Relaxed surfaces of INCaZn (Pbca)

Miller indices refer to the conventional cell with roughly a = 7.2 Å, b = 11.9 Å, c = 18.3 Å. A slab's termination, or an adsorbate's site, needn't be the most stable one. Unless it was free, the lattice is the bulk crystal's, which may come from another functional.

A (101) slab (32 Ca, 32 I, 32 N and 32 Zn atoms), relaxed in r2SCAN+rVV10 with the first 50 atoms held:
128
Lattice="11.9069 0 0 0 19.7508 0 0 0 27.8895" pbc="T T F"
Zn 4.461 1.949 11.549
I 3.071 10.388 11.547
Ca 6.082 18.61 11.504
Zn 1.484 1.97 11.585
Ca 2.996 5.076 11.724
Ca 11.779 9.787 11.911
I 0.022 12.982 11.854
I 5.976 12.951 11.935
N 2.986 2.817 12.217
N 8.939 15.259 12.351
I 0.022 5.126 12.634
I 5.976 5.094 12.715
Ca 5.825 8.289 12.658
Ca 8.949 13 12.845
I 9.024 7.688 13.022
Zn 7.438 16.106 12.984
Zn 10.414 16.127 13.02
N 2.986 14.97 13.098
Ca 0.128 19.217 13.065
Zn 1.484 16.023 13.199
Zn 4.461 16.062 13.186
N 5.945 17.127 13.311
Ca 8.949 4.445 13.356
N 11.899 16.998 13.644
I 8.836 19.417 13.738
I 3.071 7.251 14.151
N 0.008 9.67 14.246
Ca 2.957 2.472 14.534
N 5.962 9.542 14.579
Zn 7.446 10.606 14.703
Zn 10.422 10.646 14.69
Ca 11.779 7.452 14.825
N 8.921 11.698 14.792
Zn 1.492 10.541 14.869
Zn 4.469 10.562 14.906
I 2.882 18.981 14.868
Ca 2.957 13.668 15.044
I 5.931 1.823 15.174
Ca 6.082 18.379 15.231
I 11.885 1.792 15.256
N 2.968 11.41 15.538
N 8.921 4.1 15.672
I 5.931 13.718 15.954
I 11.885 13.686 16.036
Ca 0.128 16.881 15.979
Ca 8.911 1.841 16.166
Zn 10.422 4.947 16.305
Zn 7.446 4.968 16.341
I 8.836 16.28 16.342
Ca 5.825 8.058 16.385
I 1.922 7.965 6.382
I 2.993 19.747 7.326
Ca 2.844 5.457 7.84
I 8.972 1.027 8.148
Ca 0.12 9.941 8.119
N 0.183 12.118 8.059
I 5.657 4.014 8.152
N 5.839 12.259 8.175
Zn 10.524 13.033 8.274
Zn 7.429 13.138 8.261
Zn 1.523 13.26 8.409
Zn 4.454 13.362 8.408
I 0.395 3.633 8.459
Ca 5.806 0.915 8.597
N 9.004 13.957 8.591
Ca 2.913 16.502 8.589
I 6.313 17.261 8.744
I 11.656 17.059 8.798
N 2.955 14.319 8.965
Ca 0.199 0.408 9.058
Ca 9.044 4.241 9.404
N 8.975 6.403 9.456
Ca 5.948 10.626 9.681
N 2.978 6.382 9.834
Zn 7.504 7.388 9.843
Zn 10.428 7.433 9.764
Zn 4.499 7.402 9.934
Zn 1.496 7.477 9.924
N 0.01 8.512 9.988
Ca 9.029 15.576 9.968
N 5.993 8.349 10.312
I 9.017 10.655 10.494
N 5.922 1.075 10.843
I 2.906 18.378 11.056
N 11.903 0.95 11.225
Ca 3.004 13.629 11.245
Zn 7.426 2.054 11.285
Zn 10.4 1.994 11.427
N 8.928 3.08 11.497
N 2.979 3.837 16.393
Zn 1.507 4.923 16.462
Zn 4.481 4.863 16.604
Ca 8.903 13.039 16.645
N 0.004 5.968 16.665
I 9.001 8.29 16.833
N 5.985 5.843 17.047
I 2.89 16.013 17.396
N 5.914 18.319 17.577
Ca 2.878 11.093 17.922
N 11.897 18.156 17.901
Zn 10.411 19.191 17.965
Zn 4.403 19.28 18.047
Zn 7.408 19.266 17.955
N 8.928 0.536 18.055
Zn 1.478 19.235 18.126
Ca 5.958 16.042 18.209
N 2.932 0.514 18.433
Ca 2.863 2.677 18.485
Ca 11.708 6.509 18.832
N 8.952 12.349 18.925
I 5.594 9.407 19.146
I 0.251 9.609 19.092
Ca 6.101 6.002 19.292
Ca 8.993 10.166 19.301
N 2.903 12.712 19.299
I 11.512 3.285 19.431
Zn 7.452 13.306 19.481
Zn 10.384 13.408 19.481
Zn 4.478 13.53 19.629
Zn 1.383 13.635 19.615
I 6.25 2.903 19.738
I 2.935 5.891 19.741
N 6.068 14.409 19.714
N 11.723 14.55 19.83
Ca 11.787 16.727 19.77
Ca 9.063 1.46 20.05
I 8.914 6.921 20.564
I 9.985 18.703 21.507

A (101) slab (32 Ca, 32 I, 32 N and 32 Zn atoms), relaxed in r2SCAN+rVV10 with the first 42 atoms held:
128
Lattice="11.9069 0 0 0 19.7508 0 0 0 28.1686" pbc="T T F"
Zn 1.484 18.589 11.678
Ca 8.949 7.012 11.835
N 5.945 19.693 11.79
N 11.899 19.564 12.123
I 8.836 2.233 12.217
I 3.071 9.818 12.63
N 0.008 12.237 12.725
Ca 2.957 5.039 13.013
N 5.962 12.108 13.058
Zn 7.446 13.172 13.182
Zn 10.422 13.212 13.17
I 2.882 1.796 13.347
Ca 11.779 10.018 13.304
Zn 1.492 13.108 13.349
N 8.921 14.265 13.271
Zn 4.469 13.129 13.385
Ca 2.957 16.235 13.524
Ca 6.082 1.195 13.711
I 5.931 4.39 13.653
I 11.885 4.359 13.735
N 2.968 13.976 14.017
N 8.921 6.667 14.151
I 5.931 16.284 14.434
I 11.885 16.253 14.515
Ca 0.128 19.448 14.458
Ca 8.911 4.408 14.645
Zn 7.446 7.535 14.82
Zn 10.422 7.514 14.784
I 8.836 18.846 14.822
N 2.968 6.378 14.897
Ca 5.825 10.625 14.865
Zn 4.469 7.43 14.999
Zn 1.492 7.47 14.986
N 0.008 8.534 15.111
Ca 8.911 15.604 15.156
N 5.962 8.406 15.444
I 9.024 10.825 15.538
N 5.945 1.078 16.046
I 2.882 18.41 15.951
Ca 2.996 13.631 16.334
N 11.899 0.95 16.379
Zn 7.438 2.054 16.49
I 3.087 14.237 7.485
I 11.9 18.366 7.775
I 8.745 1.33 8.014
N 8.689 9.01 8.012
I 5.733 18.139 8.049
Ca 11.818 1.752 8.216
Ca 5.912 13.387 8.19
Zn 10.264 9.882 8.321
Zn 7.365 10.195 8.331
I 8.843 14.612 8.255
Ca 8.082 6.979 8.352
N 3.014 9.153 8.53
Zn 1.419 10.021 8.505
Zn 4.406 10.268 8.461
Ca 8.89 17.929 8.572
N 11.737 10.808 8.8
N 5.936 11.269 8.814
I 2.742 1.166 9.237
Ca 3.055 16.692 9.46
N 11.815 3.384 9.735
Ca 5.905 1.262 9.772
N 5.89 3.452 9.761
Zn 10.336 4.479 9.891
Zn 7.392 4.407 10.009
N 8.859 5.551 10.009
Zn 1.416 4.407 10.084
Zn 4.4 4.377 10.15
Ca 2.918 7.62 10.132
Ca 11.603 12.325 10.325
I 0.222 15.417 10.547
N 2.894 5.303 10.675
I 6.013 7.665 10.809
I 5.583 15.029 10.783
N 8.93 17.814 10.828
Ca 5.836 10.885 11.15
I 11.893 7.565 11.179
Ca 8.888 15.562 11.337
Zn 7.438 18.692 11.456
Zn 10.415 18.684 11.498
I 8.971 10.374 11.6
N 2.994 17.557 11.557
Ca 0.119 2.05 11.692
Zn 4.471 18.635 11.702
Zn 10.424 2.008 16.467
Ca 6.073 18.593 16.476
N 8.948 3.086 16.611
I 3.018 10.268 16.568
Zn 1.485 1.95 16.713
Zn 4.462 1.959 16.67
Ca 2.935 5.081 16.832
Ca 11.789 9.758 17.019
I 5.939 13.078 16.989
N 2.977 2.828 17.34
I 11.536 5.614 17.386
I 0.06 12.978 17.359
N 8.847 15.34 17.493
I 6.176 5.226 17.622
Ca 5.649 8.317 17.844
Ca 8.871 13.023 18.036
Zn 10.354 16.266 18.019
Zn 7.37 16.236 18.085
N 2.906 15.092 18.16
Zn 1.439 16.235 18.16
Zn 4.383 16.164 18.277
N 11.843 17.191 18.407
N 5.862 17.259 18.433
Ca 11.858 19.38 18.397
Ca 9.008 3.951 18.709
I 8.695 19.477 18.932
N 11.889 9.374 19.354
N 5.783 9.834 19.368
Ca 2.937 2.714 19.597
N 8.968 11.49 19.639
Zn 10.36 10.375 19.708
Zn 7.372 10.621 19.664
Zn 1.411 10.448 19.837
Zn 4.311 10.76 19.847
Ca 2.129 13.664 19.817
I 2.89 6.031 19.913
Ca 11.865 7.255 19.978
Ca 5.864 18.891 19.952
I 11.686 2.504 20.12
N 2.736 11.633 20.156
I 2.791 19.313 20.155
I 5.946 2.277 20.394
I 9.04 6.406 20.684

A (102) slab (32 Ca, 32 I, 32 N and 32 Zn atoms), relaxed in r2SCAN+rVV10 with the first 40 atoms held:
128
Lattice="11.9069 0 0 0 23.2847 0 0 0 25.9976" pbc="T T F"
N 5.962 4.354 10.939
N 11.899 15.996 10.939
Ca 5.825 6.646 11.017
Ca 0.128 18.288 11.017
N 2.968 10.1 11.16
N 2.986 21.742 11.16
Ca 2.996 0.763 11.331
Ca 2.957 12.406 11.331
I 9.024 6.646 11.719
I 8.836 18.288 11.719
I 0.022 0.551 12.218
I 5.931 12.193 12.218
I 5.976 0.498 12.287
I 11.885 12.14 12.287
I 3.071 5.905 12.677
Ca 8.911 11.336 12.716
I 2.882 17.548 12.677
Ca 8.949 22.978 12.716
Ca 11.779 5.225 12.854
Ca 6.082 16.868 12.854
Ca 5.825 3.576 13.143
Ca 0.128 15.218 13.143
I 9.024 2.896 13.32
Ca 2.996 9.108 13.282
I 8.836 14.538 13.32
Ca 2.957 20.75 13.282
I 0.022 8.304 13.711
I 5.931 19.946 13.711
I 5.976 8.25 13.78
I 11.885 19.893 13.78
I 3.071 2.155 14.278
I 2.882 13.798 14.278
Ca 8.949 8.038 14.666
Ca 8.911 19.68 14.666
N 8.939 10.344 14.837
N 8.921 21.986 14.837
Ca 11.779 2.156 14.981
Ca 6.082 13.798 14.981
N 0.008 4.447 15.059
N 5.945 16.09 15.059
I 8.696 7.371 7.388
I 5.082 11.574 7.426
I 9.164 19.014 7.388
I 0.871 23.216 7.426
Ca 5.802 8.33 7.628
Ca 0.151 19.972 7.628
I 5.598 0.694 7.709
I 0.355 12.336 7.709
Ca 3.027 2.212 7.766
I 3.868 5.826 7.805
Ca 2.927 13.854 7.766
I 2.085 17.468 7.805
Ca 8.446 0.626 9.051
Ca 9.414 12.269 9.051
Ca 11.218 6.499 9.309
Ca 6.643 18.141 9.309
N 8.888 2.669 9.574
N 8.972 14.312 9.574
N 0.015 8.472 9.813
N 5.967 8.606 9.781
N 5.939 20.114 9.813
N 11.894 20.248 9.781
N 2.91 2.626 9.906
N 3.044 14.269 9.906
Zn 10.366 3.519 10.137
Zn 7.494 15.161 10.137
Zn 7.443 3.567 10.19
Zn 7.504 9.541 10.175
Zn 10.481 9.482 10.225
Zn 10.418 15.21 10.19
Zn 7.379 21.124 10.225
Zn 10.356 21.183 10.175
Zn 1.427 3.646 10.28
Zn 4.431 3.611 10.284
Zn 1.523 15.254 10.284
Zn 4.527 15.289 10.28
Zn 1.485 9.322 10.389
Zn 4.495 9.507 10.392
Zn 4.469 20.964 10.389
Zn 1.458 21.149 10.392
N 8.99 10.529 10.541
N 8.87 22.172 10.541
N 11.812 4.582 10.581
N 6.048 16.224 10.581
N 5.859 4.22 15.416
N 0.095 15.862 15.416
N 2.917 9.914 15.456
N 3.037 21.556 15.456
Zn 7.412 10.937 15.606
Zn 10.422 11.122 15.609
Zn 10.448 22.579 15.606
Zn 7.438 22.764 15.609
Zn 7.38 5.155 15.717
Zn 10.384 5.19 15.713
Zn 7.476 16.832 15.713
Zn 10.48 16.797 15.717
Zn 1.489 5.234 15.808
Zn 4.403 10.903 15.822
Zn 1.426 10.962 15.773
Zn 4.464 16.876 15.808
Zn 1.55 22.545 15.822
Zn 4.528 22.604 15.773
Zn 4.413 5.282 15.86
Zn 1.54 16.925 15.86
N 8.863 6.175 16.091
N 8.997 17.817 16.091
N 0.013 0.195 16.217
N 5.968 0.33 16.185
N 5.94 11.838 16.217
N 11.892 11.972 16.185
N 2.934 6.132 16.424
N 3.019 17.774 16.424
Ca 5.264 2.302 16.688
Ca 0.689 13.945 16.688
Ca 2.493 8.175 16.947
Ca 3.461 19.817 16.947
I 9.822 2.976 18.192
Ca 8.98 6.59 18.232
I 8.038 14.618 18.192
Ca 8.88 18.232 18.232
I 11.552 8.107 18.289
I 6.309 19.749 18.289
Ca 11.756 0.472 18.37
Ca 6.105 12.114 18.37
I 2.743 1.43 18.609
I 6.825 8.87 18.572
I 3.211 13.072 18.609
I 11.036 20.512 18.572
